Relaxed crystal structures

Pb(BF4)2 (C2/m), relaxed in HSE06:
{"group": "C2/m", "cell": {"a": 12.094, "b": 4.991, "c": 4.8, "beta": 111.07}, "sites": [["Pb", "2a", 0, 0, 0], ["B", "4i", 0.3467, 0, 0.3898], ["F", "4i", 0.224, 0, 0.3093], ["F", "4i", 0.4005, 0, 0.7035], ["F", "8j", 0.1174, 0.2705, 0.7208]]}

PbPtF6 (R-3m), relaxed in HSE06:
{"group": "R-3m", "cell": {"a": 7.378, "c": 7.123}, "sites": [["Pt", "3a", 0, 0, 0], ["Pb", "3b", 0, 0, 0.5], ["F", "18h", 0.117, 0.883, 0.1713]]}

PbPtF6 (R-3), relaxed in HSE06:
{"group": "R-3", "cell": {"a": 7.324, "c": 7.097}, "sites": [["Pb", "3a", 0, 0, 0], ["Pt", "3b", 0, 0, 0.5], ["F", "18f", 0.0787, 0.2319, 0.6719]]}

PbThF6 (P-6m2), relaxed in HSE06:
{"group": "P-6m2", "cell": {"a": 4.176, "c": 7.613}, "sites": [["Th", "1c", "1/3", "2/3", 0], ["Pb", "1f", "2/3", "1/3", 0.5], ["F", "1a", 0, 0, 0], ["F", "1b", 0, 0, 0.5], ["F", "2h", "1/3", "2/3", 0.2875], ["F", "2i", "2/3", "1/3", 0.1505]]}

PbThF6 (P-6), relaxed in HSE06:
{"group": "P-6", "cell": {"a": 6.434, "c": 3.849}, "sites": [["Th", "1c", "1/3", "2/3", 0], ["Pb", "1f", "2/3", "1/3", 0.5], ["F", "3j", 0.4146, 0.3593, 0], ["F", "3k", 0.5785, 0.6956, 0.5]]}

PbZrF6 (P-6), relaxed in HSE06:
{"group": "P-6", "cell": {"a": 6.247, "c": 3.531}, "sites": [["Zr", "1c", "1/3", "2/3", 0], ["Pb", "1f", "2/3", "1/3", 0.5], ["F", "3j", 0.4005, 0.3756, 0], ["F", "3k", 0.5733, 0.7046, 0.5]]}

PbAu2F8 (I4/m), relaxed in HSE06:
{"group": "I4/m", "cell": {"a": 7.873, "c": 6.505}, "sites": [["Pb", "2a", 0, 0, 0], ["Au", "4d", 0, 0.5, 0.25], ["F", "16i", 0.2582, 0.0273, 0.2425]]}

PbAu2F8 (P422), relaxed in HSE06:
{"group": "P422", "cell": {"a": 5.567, "c": 9.227}, "sites": [["Pb", "1c", 0.5, 0.5, 0], ["Au", "2g", 0, 0, 0.1676], ["F", "8p", 0.2832, 0.1961, 0.1644]]}

CsPbF3 (P63/mmc), relaxed in HSE06:
{"group": "P6_3/mmc", "cell": {"a": 6.682, "c": 6.757}, "sites": [["Pb", "2a", 0, 0, 0], ["Cs", "2d", "1/3", "2/3", 0.75], ["F", "6h", 0.1533, 0.3066, 0.25]]}
